Relaxed structures from a DFT study of Cl on O's site in amorphous Ga-Zn oxide (Ga:Zn = 1:1)

They can include metastable forms and reference structures, such as a clean host or a free molecule. Learned potentials proposed many of the starting structures, and made any amorphous part.

A periodic cell (ClGa36O89Zn36, charge +1), relaxed in r2SCAN:
162
Lattice="12.6629 0 0 0 12.6629 0 0 0 12.6629" pbc="T T T"
Ga 1.232 5.146 0.065
Zn 3.897 6.504 0.1
O 12.019 12.022 0.127
O 1.048 6.975 0.204
O 6.537 1.641 0.352
Ga 0.592 10.677 0.436
Zn 7.658 12.53 0.394
Zn 2.303 0.508 0.456
O 3.512 2.016 0.51
Ga 3.63 9.958 0.487
O 9.216 1.004 0.588
O 2.329 11.224 0.631
Ga 10.86 0.438 1.146
Ga 12.356 7.845 1.076
O 11.897 1.967 1.231
O 7.875 3.939 1.342
O 8.836 6.336 1.338
O 0.418 4.182 1.444
Ga 7.045 5.708 1.423
Ga 9.62 4.609 1.57
Ga 7.689 9.582 1.611
O 6.386 8.232 1.662
O 0.358 9.443 1.765
O 7.119 11.301 1.76
O 4.029 6.491 2.068
O 1.419 0.667 2.202
Zn 6.808 2.524 2.172
O 3.761 9.324 2.171
Ga 3.78 2.275 2.315
O 11.567 6.85 2.348
Ga 0.657 2.414 2.432
O 5.125 3.496 2.393
O 9.262 9.205 2.541
Ga 4.907 7.99 2.738
O 10.468 12.201 2.689
O 4.282 0.546 2.867
Zn 9.798 7.319 2.889
O 10.582 4.212 3.002
Zn 12.313 5.196 3.043
Zn 1.916 9.313 2.951
O 2.354 3.097 3.079
Ga 4.554 5.073 3.144
O 6.373 5.721 3.143
Zn 6.033 12.286 3.091
Ga 2.596 12.626 3.43
O 7.3 1.199 3.508
Ga 10.122 10.546 3.466
Zn 9.084 0.434 3.789
O 2.503 10.861 3.984
O 12.595 2.524 4.169
O 8.879 6.449 4.282
O 1.396 8.053 4.301
Zn 10.242 3.223 4.603
Ga 7.548 5.297 4.56
O 4.882 8.275 4.567
O 11.467 9.977 4.553
O 5.917 11.07 4.559
O 8.888 11.312 4.638
O 8.123 3.57 4.721
O 3.679 5.239 4.715
O 0.584 5.261 4.843
Zn 4.245 10.211 4.792
Zn 1.598 3.486 4.863
O 2.287 0.615 5.121
Zn 2.256 6.506 5.084
Ga 12.495 8.519 5.081
O 10.257 1.295 5.214
Ga 7.001 2.168 5.155
Zn 12.384 1.03 5.253
O 11.191 7.25 5.34
O 5.268 2.573 5.392
Ga 7.435 10.612 5.488
Zn 9.296 7.717 5.641
O 7.673 8.765 5.669
Zn 1.819 11.423 5.79
Zn 3.819 1.397 5.946
Ga 6.111 7.751 5.861
O 6.521 5.954 5.962
Ga 11.905 5.695 6.083
Zn 4.364 4.198 6.189
O 10.833 4.2 6.233
O 0.109 12.162 6.299
O 7.656 0.954 6.419
O 2.639 3.1 6.441
Zn 11.42 10.735 6.385
O 3.305 10.406 6.559
Ga 9.486 0.641 6.787
O 0.04 9.207 6.827
O 2.586 6.986 6.972
O 4.6 0.169 7.233
O 7.138 11.092 7.237
Zn 3.378 8.641 7.38
O 10.053 11.657 7.35
O 5.442 8.236 7.534
Ga 6.392 0.073 7.585
Ga 9.887 3.801 7.716
Zn 6.719 5.017 7.677
Cl 9.354 6.672 7.723
O 8.102 3.77 7.811
O 12.325 6.26 7.781
O 5.004 4.215 7.973
Zn 0.622 0.066 8.092
O 0.327 2.041 8.051
Ga 1.856 3.019 8.079
O 9.84 1.877 8.178
Ga 3.774 11.311 8.156
Ga 12.452 8.076 8.283
Zn 6.608 9.655 8.44
Ga 2.223 6.337 8.625
O 2.372 12.323 8.816
O 1.612 4.622 8.938
Zn 5.105 2.582 8.953
O 6.501 1.215 9.056
Zn 8.003 2.353 9.132
Zn 5.217 6.963 9.072
O 3.196 9.58 9.103
Zn 10.513 11.095 9.1
O 11.275 9.075 9.241
O 5.357 11.084 9.194
Zn 11.476 1.941 9.259
O 3.104 2.467 9.381
O 10.71 4.221 9.38
O 6.885 6.003 9.429
O 8.146 9.051 9.438
Zn 12.481 5.11 9.535
O 11.968 12.432 9.474
Ga 8.231 7.272 9.591
O 1.003 7.403 9.582
O 3.647 6.239 9.776
Ga 2.789 0.821 10.153
Zn 3.381 4.372 10.432
O 5.743 8.29 10.474
Ga 4.238 9.288 10.538
O 8.151 3.515 10.813
Ga 9.643 4.642 10.836
Ga 5.642 11.908 10.81
O 5.175 3.447 10.883
O 9.19 6.421 10.922
O 4.441 0.622 11.018
Zn 6.528 4.819 10.977
Ga 11.415 9.428 11.041
Zn 8.356 10.25 10.991
O 10.192 10.797 10.97
Ga 12.361 0.236 11.186
O 11.449 1.858 11.188
Zn 1.53 8.1 11.284
O 7.366 11.876 11.274
O 1.466 0.736 11.392
O 0.108 4.454 11.417
O 0.519 9.793 11.484
O 4.777 10.566 11.851
O 3.358 8.394 12.049
Ga 4.994 2.079 12.108
O 2.962 4.939 12.244
Zn 6.376 8.005 12.242
O 11.105 8.25 12.429
Zn 8.34 2.506 12.463
Ga 11.883 3.172 12.455
O 10.247 4.127 12.544
O 6.105 6.022 12.532
Zn 9.378 7.522 12.539
O 8.07 8.993 12.509

A periodic cell (ClGa36O89Zn36, charge +1), relaxed in HSE06:
162
Lattice="12.6629 0 0 0 12.6629 0 0 0 12.6629" pbc="T T T"
Ga 1.218 5.14 0.067
Zn 3.863 6.508 0.121
O 12.022 12.021 0.124
O 1.034 6.966 0.203
O 6.542 1.646 0.345
Zn 2.316 0.5 0.448
Ga 0.583 10.671 0.435
Zn 7.663 12.532 0.383
O 3.529 2.009 0.497
Ga 3.609 9.949 0.484
O 9.229 0.993 0.566
O 2.316 11.215 0.628
Ga 10.864 0.435 1.142
Ga 12.348 7.841 1.073
O 11.905 1.958 1.227
O 7.889 3.926 1.349
O 8.836 6.322 1.341
O 0.416 4.174 1.443
Ga 7.054 5.68 1.423
Ga 9.629 4.606 1.571
Ga 7.689 9.587 1.611
O 6.374 8.261 1.666
O 0.352 9.435 1.757
O 7.131 11.307 1.758
O 4.042 6.492 2.076
O 1.442 0.675 2.193
Zn 6.795 2.521 2.166
O 3.741 9.307 2.159
Ga 3.778 2.277 2.299
O 11.561 6.844 2.34
Ga 0.664 2.409 2.429
O 5.118 3.499 2.392
O 9.259 9.209 2.54
Ga 4.904 8 2.737
O 10.466 12.197 2.683
O 4.29 0.551 2.845
Zn 9.794 7.32 2.887
O 10.577 4.205 3.006
Zn 12.309 5.191 3.044
Zn 1.902 9.315 2.961
O 2.359 3.1 3.065
Ga 4.557 5.074 3.147
O 6.379 5.707 3.136
Zn 6.04 12.286 3.089
Ga 2.613 12.629 3.418
O 7.306 1.207 3.51
Ga 10.121 10.546 3.46
Zn 9.085 0.425 3.795
O 2.517 10.867 3.971
O 12.618 2.51 4.161
O 8.872 6.457 4.283
O 1.378 8.056 4.308
O 11.461 9.974 4.547
Zn 10.198 3.254 4.622
Ga 7.543 5.31 4.56
O 4.895 8.286 4.561
O 5.923 11.078 4.564
O 8.889 11.305 4.634
O 8.109 3.583 4.734
O 3.684 5.246 4.712
O 0.58 5.257 4.849
Zn 4.252 10.217 4.799
Zn 1.602 3.474 4.855
O 2.319 0.613 5.104
Zn 2.245 6.504 5.092
Ga 12.481 8.518 5.089
Zn 12.342 1.03 5.244
O 10.247 1.307 5.217
Ga 7.003 2.168 5.153
O 11.186 7.247 5.346
O 5.275 2.569 5.385
Ga 7.437 10.617 5.49
Zn 9.28 7.703 5.66
O 7.667 8.774 5.686
Zn 1.837 11.443 5.772
Zn 3.834 1.392 5.95
Ga 6.108 7.761 5.864
O 6.535 5.973 5.964
Ga 11.907 5.698 6.086
Zn 4.358 4.183 6.181
O 10.831 4.209 6.244
O 0.124 12.172 6.291
O 7.662 0.964 6.419
O 2.635 3.092 6.443
Zn 11.432 10.751 6.37
O 3.308 10.414 6.562
Ga 9.486 0.65 6.792
O 0.022 9.204 6.829
O 2.571 7 6.976
O 4.612 0.167 7.238
O 7.147 11.107 7.235
O 10.072 11.676 7.35
Zn 3.374 8.65 7.386
O 5.436 8.24 7.533
Ga 6.399 0.082 7.588
Ga 9.9 3.811 7.732
Zn 6.727 5.016 7.672
Cl 9.374 6.677 7.745
O 8.122 3.787 7.827
O 12.321 6.265 7.78
O 5.019 4.208 7.956
Zn 0.627 0.068 8.093
O 0.338 2.039 8.066
Ga 1.858 3.02 8.081
O 9.847 1.886 8.177
Ga 3.78 11.313 8.156
Ga 12.446 8.076 8.283
Zn 6.608 9.662 8.425
Ga 2.213 6.335 8.618
O 2.385 12.331 8.81
O 1.603 4.623 8.924
O 6.513 1.232 9.042
Zn 5.104 2.589 8.956
Zn 8.015 2.363 9.135
Zn 5.216 6.972 9.083
O 3.2 9.586 9.109
Zn 10.532 11.092 9.099
O 11.279 9.075 9.247
O 5.356 11.082 9.192
Zn 11.478 1.918 9.26
O 3.102 2.471 9.384
O 10.71 4.231 9.391
O 6.879 6.008 9.426
O 8.123 9.038 9.445
Zn 12.483 5.111 9.539
O 11.978 12.432 9.483
Ga 8.226 7.265 9.592
O 0.999 7.401 9.575
O 3.64 6.231 9.753
Ga 2.798 0.824 10.146
Zn 3.385 4.379 10.437
O 5.723 8.283 10.499
Ga 4.227 9.282 10.544
O 8.159 3.518 10.821
Ga 9.645 4.644 10.843
Ga 5.628 11.889 10.813
O 5.177 3.45 10.885
O 9.176 6.415 10.925
O 4.451 0.622 11.004
Zn 6.535 4.821 10.978
Ga 11.405 9.424 11.044
Zn 8.352 10.239 10.995
O 10.184 10.785 10.965
Ga 12.377 0.237 11.191
O 11.469 1.855 11.189
Zn 1.511 8.095 11.283
O 7.345 11.857 11.278
O 1.481 0.722 11.385
O 0.101 4.45 11.424
O 0.503 9.786 11.49
O 4.746 10.566 11.849
O 3.34 8.392 12.048
Ga 5.004 2.074 12.096
O 2.946 4.946 12.243
Zn 6.378 7.994 12.258
O 11.103 8.239 12.425
Zn 8.346 2.507 12.472
Ga 11.883 3.166 12.458
O 10.251 4.123 12.547
O 6.122 6.014 12.543
Zn 9.375 7.514 12.542
O 8.07 8.985 12.518

A periodic cell (Ga36O90Zn36), relaxed in r2SCAN:
162
Lattice="12.6629 0 0 0 12.6629 0 0 0 12.6629" pbc="T T T"
Zn 4.128 6.525 0.009
Ga 1.296 5.182 0.099
O 12.023 12.052 0.058
O 0.958 6.99 0.21
Ga 0.569 10.676 0.323
O 6.535 1.548 0.387
Ga 3.621 9.937 0.441
Zn 7.644 12.469 0.385
Zn 2.331 0.489 0.463
O 9.255 0.874 0.469
O 3.527 2 0.545
O 2.311 11.202 0.517
Ga 12.3 7.898 1.099
Ga 10.871 0.409 1.153
O 11.896 1.957 1.235
O 7.959 3.772 1.276
O 0.439 4.168 1.431
O 8.848 6.365 1.395
Ga 6.974 6.333 1.49
Ga 7.708 9.499 1.538
Ga 9.536 4.586 1.613
O 0.386 9.489 1.711
O 7.082 11.2 1.71
O 4.16 6.498 2.022
O 6.55 8.125 2.024
O 3.76 9.338 2.135
O 1.417 0.619 2.199
Zn 6.848 2.542 2.203
Ga 3.808 2.238 2.349
Ga 0.658 2.366 2.447
O 5.136 3.454 2.422
O 11.576 6.9 2.405
O 9.32 9.2 2.489
O 10.484 12.209 2.728
Ga 4.87 8.036 2.79
O 4.305 0.5 2.886
O 10.554 4.223 3.041
Zn 12.282 5.179 3.003
Zn 9.806 7.325 3.025
Zn 1.884 9.358 2.958
O 2.353 3.046 3.083
Ga 4.628 5.065 3.121
O 6.447 5.629 3.132
Zn 6.074 12.211 3.105
Ga 2.606 12.627 3.442
O 7.298 1.143 3.524
Ga 10.135 10.523 3.481
Zn 9.091 0.409 3.862
O 2.515 10.867 3.995
O 12.6 2.502 4.182
O 8.915 6.392 4.396
O 1.394 8.11 4.352
Ga 7.551 5.25 4.582
O 4.815 8.256 4.611
O 11.508 10.023 4.591
O 5.967 10.976 4.569
O 8.879 11.261 4.641
Zn 10.141 3.293 4.694
O 8.091 3.512 4.739
O 3.729 5.266 4.688
O 0.642 5.252 4.784
Zn 1.614 3.443 4.864
Zn 4.254 10.236 4.86
O 2.286 0.644 5.119
Zn 2.298 6.528 5.053
Ga 12.481 8.548 5.142
Ga 6.973 2.099 5.177
Zn 12.279 1.03 5.269
O 10.216 1.332 5.307
O 5.258 2.594 5.364
O 11.209 7.256 5.396
Ga 7.472 10.522 5.55
O 7.709 8.668 5.747
Ga 6.112 7.698 5.839
Zn 1.79 11.48 5.79
Zn 3.827 1.42 5.95
Ga 11.983 5.683 6.011
O 6.554 5.902 6.016
Zn 9.268 7.455 5.955
Zn 4.434 4.235 6.181
O 10.78 4.319 6.259
O 0.08 12.187 6.334
O 7.604 0.895 6.451
O 2.66 3.132 6.455
Zn 11.387 10.741 6.466
O 3.245 10.432 6.554
Ga 9.417 0.637 6.855
O 2.501 7.025 6.967
O 12.601 9.184 6.951
O 4.617 0.144 7.145
O 7.146 10.988 7.298
O 9.986 11.617 7.347
O 5.359 8.193 7.446
Zn 3.364 8.667 7.375
O 9.339 6.575 7.734
Ga 6.361 12.637 7.701
O 8.284 3.805 7.843
Ga 9.813 4.754 7.752
Zn 6.838 5.046 7.847
O 12.263 6.149 7.783
O 5.074 4.264 7.969
Zn 0.575 0.148 8.122
O 0.284 2.122 8.111
Ga 1.865 3.034 8.088
Ga 3.74 11.363 8.133
Ga 12.459 7.928 8.281
Zn 6.573 9.533 8.508
O 9.731 1.306 8.6
Ga 2.309 6.331 8.627
O 2.376 12.438 8.776
O 1.664 4.64 8.944
Zn 5.286 6.876 8.948
O 6.523 1.285 9.039
Zn 5.155 2.636 8.966
Zn 8.126 2.345 9.124
O 3.145 9.675 9.069
O 5.377 11.253 9.104
Zn 11.342 2.276 9.208
Zn 10.246 11.908 9.229
Ga 9.392 7.54 9.29
O 3.143 2.512 9.376
O 10.717 4.301 9.388
O 11.072 8.4 9.433
Zn 12.558 5.117 9.603
O 6.891 6.009 9.623
O 1.04 7.361 9.567
O 8.155 8.829 9.558
O 12.106 12.323 9.567
O 3.709 6.254 9.786
O 5.68 8.493 10.093
Ga 2.818 0.871 10.155
Zn 3.414 4.382 10.466
Ga 4.134 9.261 10.511
O 10.127 10.798 10.782
Ga 5.617 11.885 10.803
O 5.178 3.427 10.948
O 8.218 3.494 10.858
Ga 9.66 4.662 10.908
O 9.354 6.475 10.858
O 4.443 0.62 11.039
Zn 6.573 4.738 11.043
Ga 11.357 9.481 10.962
Zn 8.325 10.19 10.994
Zn 7.023 7.576 11.094
Ga 12.41 0.398 11.178
O 11.478 1.991 11.155
O 7.348 11.815 11.249
Zn 1.478 8.058 11.303
O 1.51 0.855 11.414
O 0.212 4.461 11.432
O 0.473 9.771 11.365
O 4.717 10.556 11.78
O 3.333 8.367 12.008
Ga 5.016 2.041 12.151
O 3.023 5.021 12.267
Zn 8.349 2.44 12.501
Ga 11.921 3.243 12.51
O 6.196 6.201 12.463
O 11.06 8.443 12.492
O 8.006 8.846 12.451
O 10.353 4.28 12.6
Zn 9.452 7.484 12.57

A periodic cell (Ga36O90Zn36), relaxed in HSE06:
162
Lattice="12.6629 0 0 0 12.6629 0 0 0 12.6629" pbc="T T T"
Zn 4.125 6.521 0.022
Ga 1.29 5.182 0.1
O 12.029 12.052 0.059
O 0.952 6.985 0.207
Ga 0.565 10.671 0.32
O 9.267 0.855 0.446
O 6.54 1.55 0.38
Ga 3.606 9.927 0.435
Zn 7.643 12.469 0.377
Zn 2.345 0.48 0.456
O 3.545 1.991 0.534
O 2.303 11.191 0.513
Ga 12.3 7.895 1.096
Ga 10.873 0.406 1.15
O 11.9 1.949 1.238
O 7.984 3.744 1.286
O 0.439 4.161 1.426
O 8.841 6.355 1.395
Ga 6.972 6.35 1.493
Ga 7.713 9.501 1.541
Ga 9.538 4.584 1.615
O 0.387 9.482 1.702
O 7.09 11.199 1.708
O 4.176 6.501 2.029
O 6.553 8.133 2.029
O 3.753 9.324 2.123
O 1.435 0.62 2.191
Zn 6.836 2.544 2.197
Ga 3.805 2.239 2.334
Ga 0.662 2.352 2.448
O 5.127 3.455 2.43
O 11.575 6.895 2.396
O 9.32 9.205 2.492
O 10.478 12.207 2.723
Ga 4.872 8.044 2.79
O 4.309 0.504 2.868
O 10.548 4.226 3.047
Zn 12.279 5.174 2.998
Zn 9.809 7.324 3.02
Zn 1.877 9.357 2.964
O 2.352 3.041 3.068
Ga 4.632 5.068 3.125
O 6.452 5.621 3.122
Zn 6.081 12.212 3.105
Ga 2.62 12.626 3.432
O 7.303 1.152 3.528
Ga 10.133 10.526 3.481
Zn 9.091 0.403 3.87
O 2.527 10.87 3.984
O 12.619 2.486 4.178
O 8.903 6.408 4.394
O 1.378 8.113 4.358
Ga 7.546 5.264 4.579
O 4.832 8.268 4.605
O 11.502 10.021 4.589
O 5.97 10.991 4.579
O 8.878 11.256 4.64
Zn 10.114 3.315 4.709
O 3.732 5.272 4.684
O 8.077 3.527 4.75
O 0.636 5.249 4.789
Zn 1.617 3.436 4.854
Zn 4.261 10.24 4.865
O 2.311 0.639 5.103
Zn 2.285 6.524 5.063
Ga 12.469 8.548 5.148
Ga 6.976 2.102 5.175
Zn 12.252 1.03 5.271
O 10.208 1.339 5.313
O 5.265 2.587 5.366
O 11.205 7.255 5.395
Ga 7.471 10.53 5.557
Ga 6.112 7.709 5.844
O 7.704 8.681 5.763
Zn 1.805 11.493 5.775
Zn 3.837 1.414 5.951
Ga 11.979 5.687 6.01
O 6.564 5.921 6.013
Zn 9.258 7.452 5.963
Zn 4.426 4.22 6.176
O 10.777 4.329 6.266
O 0.095 12.193 6.334
O 7.61 0.903 6.45
O 2.654 3.125 6.454
Zn 11.4 10.752 6.461
O 3.249 10.439 6.556
Ga 9.416 0.639 6.861
O 2.495 7.034 6.971
O 12.581 9.174 6.955
O 4.621 0.144 7.156
O 7.148 11.001 7.302
O 9.998 11.628 7.344
O 5.356 8.195 7.448
Zn 3.363 8.674 7.379
O 9.345 6.577 7.744
Ga 6.364 12.647 7.698
Ga 9.824 4.763 7.764
Zn 6.843 5.044 7.84
O 12.26 6.151 7.776
O 8.297 3.819 7.856
O 5.085 4.263 7.957
Zn 0.581 0.15 8.129
O 0.291 2.12 8.117
Ga 1.865 3.034 8.087
Ga 3.742 11.365 8.134
Ga 12.442 7.922 8.283
Zn 6.57 9.533 8.505
O 9.735 1.311 8.597
Ga 2.29 6.328 8.619
O 2.386 12.444 8.775
O 1.65 4.64 8.926
O 6.529 1.296 9.024
Zn 5.152 2.642 8.967
Zn 5.275 6.879 8.957
Zn 8.134 2.35 9.121
O 3.143 9.681 9.07
O 5.372 11.245 9.105
Zn 11.349 2.266 9.217
Zn 10.258 11.911 9.228
Ga 9.382 7.536 9.3
O 3.138 2.518 9.379
O 10.721 4.305 9.396
O 11.063 8.386 9.442
Zn 12.56 5.118 9.61
O 6.878 6.01 9.62
O 1.026 7.356 9.562
O 8.146 8.82 9.564
O 12.106 12.345 9.576
O 3.691 6.247 9.767
O 5.667 8.494 10.099
Ga 2.825 0.876 10.151
Zn 3.418 4.389 10.471
Ga 4.127 9.267 10.51
O 10.127 10.781 10.768
Ga 5.607 11.871 10.801
O 5.181 3.43 10.95
O 8.228 3.495 10.865
Ga 9.667 4.658 10.914
O 9.344 6.465 10.86
O 4.453 0.621 11.024
Zn 6.583 4.738 11.043
Ga 11.35 9.467 10.965
Zn 8.328 10.182 11.001
Zn 7.012 7.577 11.092
Ga 12.422 0.403 11.188
O 11.501 1.996 11.164
Zn 1.47 8.054 11.299
O 7.331 11.796 11.254
O 1.524 0.841 11.409
O 0.209 4.463 11.44
O 0.458 9.763 11.37
O 4.696 10.558 11.778
O 3.325 8.369 11.998
Ga 5.027 2.036 12.139
O 3.014 5.028 12.268
Zn 8.361 2.433 12.507
Ga 11.926 3.245 12.521
O 6.199 6.203 12.471
O 11.058 8.432 12.492
O 8.007 8.84 12.46
O 10.357 4.279 12.604
Zn 9.448 7.476 12.57

A periodic cell (Ga36O90Zn36), relaxed in r2SCAN:
162
Lattice="12.6629 0 0 0 12.6629 0 0 0 12.6629" pbc="T T T"
Ga 1.245 5.18 0.059
Zn 3.976 6.505 0.064
O 12.024 12.05 0.054
O 0.952 6.988 0.195
O 6.596 1.632 0.338
Ga 0.533 10.641 0.315
Zn 7.707 12.501 0.345
Zn 2.362 0.48 0.439
O 3.587 1.992 0.494
Ga 3.578 9.926 0.464
O 2.274 11.194 0.509
O 9.264 0.979 0.553
Ga 12.278 7.88 1.085
Ga 10.896 0.416 1.15
O 11.952 1.935 1.229
O 7.901 3.951 1.338
O 0.442 4.162 1.416
Ga 7.068 5.721 1.399
O 8.855 6.357 1.377
Ga 9.638 4.631 1.613
O 6.401 8.257 1.646
Ga 7.742 9.575 1.604
O 0.365 9.466 1.721
O 7.177 11.3 1.743
O 4.051 6.497 2.038
O 1.499 0.655 2.187
Zn 6.853 2.518 2.162
O 3.724 9.311 2.152
Ga 3.843 2.263 2.296
Ga 0.712 2.382 2.431
O 5.17 3.507 2.368
O 11.544 6.833 2.357
O 9.296 9.204 2.583
Ga 4.919 8.01 2.715
O 10.514 12.206 2.718
O 4.353 0.536 2.861
O 2.412 3.099 3.044
O 10.59 4.178 3.041
Zn 12.319 5.165 3.01
Zn 9.805 7.329 3.019
Zn 1.87 9.354 2.967
Ga 4.57 5.078 3.116
O 6.384 5.751 3.119
Zn 6.102 12.247 3.099
Ga 2.664 12.641 3.438
O 7.334 1.189 3.501
Ga 10.17 10.538 3.515
Zn 9.12 0.431 3.829
O 2.54 10.879 3.985
O 0.016 2.494 4.167
O 8.902 6.426 4.399
O 1.394 8.129 4.385
O 5.977 11 4.546
Ga 7.515 5.319 4.552
O 4.902 8.267 4.552
O 11.537 10.035 4.615
O 8.899 11.304 4.635
Zn 10.106 3.312 4.706
O 8.069 3.581 4.679
O 3.704 5.256 4.693
Zn 1.665 3.453 4.845
O 0.66 5.253 4.768
Zn 4.272 10.211 4.808
O 2.348 0.644 5.117
Ga 6.988 2.155 5.14
Zn 2.294 6.54 5.053
Ga 12.485 8.55 5.191
Zn 12.306 1.036 5.256
O 10.243 1.356 5.28
O 5.264 2.606 5.341
O 11.209 7.247 5.37
Ga 7.489 10.555 5.519
O 7.723 8.706 5.769
Zn 1.841 11.487 5.787
Ga 6.123 7.744 5.868
Zn 3.856 1.431 5.975
Ga 11.995 5.682 5.992
O 6.505 5.932 5.98
Zn 9.283 7.467 5.984
Zn 4.418 4.243 6.183
O 10.803 4.309 6.238
O 0.124 12.191 6.32
O 7.644 0.97 6.41
O 2.674 3.134 6.456
Zn 11.434 10.737 6.509
O 3.302 10.428 6.553
Ga 9.456 0.661 6.837
O 2.592 7 6.952
O 12.579 9.153 6.996
O 4.635 0.176 7.214
O 7.154 11.092 7.241
O 10.007 11.636 7.318
Zn 3.387 8.658 7.375
O 5.416 8.25 7.515
Ga 6.416 0.07 7.626
Ga 9.832 4.741 7.73
Zn 6.842 4.958 7.7
O 9.317 6.535 7.717
O 8.317 3.751 7.765
O 12.292 6.127 7.754
O 5.097 4.215 7.95
Zn 0.624 0.144 8.11
O 0.324 2.115 8.107
Ga 1.889 3.047 8.096
Ga 3.789 11.334 8.148
Ga 12.327 7.901 8.348
Zn 6.624 9.626 8.425
O 9.76 1.314 8.579
Ga 2.346 6.354 8.623
O 2.407 12.381 8.796
O 6.569 1.277 9.035
Zn 5.175 2.602 8.957
O 1.719 4.649 8.972
Zn 8.165 2.349 9.101
Zn 5.422 6.973 9.081
O 3.189 9.611 9.088
Zn 11.376 2.251 9.192
O 5.387 11.123 9.156
Zn 10.274 11.84 9.202
Ga 8.701 7.234 9.325
O 8.16 8.952 9.344
O 3.171 2.489 9.365
O 10.741 4.278 9.363
O 7.095 6.041 9.368
O 10.989 8.313 9.486
O 12.125 12.322 9.527
Zn 12.58 5.161 9.574
O 1.029 7.31 9.563
O 3.791 6.27 9.738
Ga 2.845 0.854 10.145
Zn 3.456 4.406 10.419
O 5.745 8.353 10.464
Ga 4.187 9.245 10.53
O 8.222 3.521 10.82
O 10.141 10.806 10.789
Ga 5.638 11.858 10.817
O 5.244 3.495 10.89
Ga 9.718 4.634 10.89
Zn 6.639 4.87 10.892
O 9.28 6.399 10.909
Ga 11.305 9.397 10.921
Zn 8.337 10.152 10.873
O 4.501 0.634 10.999
O 11.495 1.946 11.14
Ga 12.43 0.35 11.155
Zn 1.454 8.073 11.272
O 7.368 11.793 11.256
O 1.529 0.841 11.397
O 0.123 4.478 11.42
O 0.427 9.75 11.364
O 4.721 10.552 11.831
O 3.303 8.364 12.023
Ga 5.065 2.093 12.082
O 2.968 4.987 12.213
Zn 6.446 8.013 12.183
Zn 8.386 2.501 12.459
Ga 11.934 3.185 12.489
O 6.141 6.04 12.498
Zn 9.394 7.497 12.518
O 11.019 8.441 12.523
O 8.105 9 12.495
O 10.295 4.126 12.602
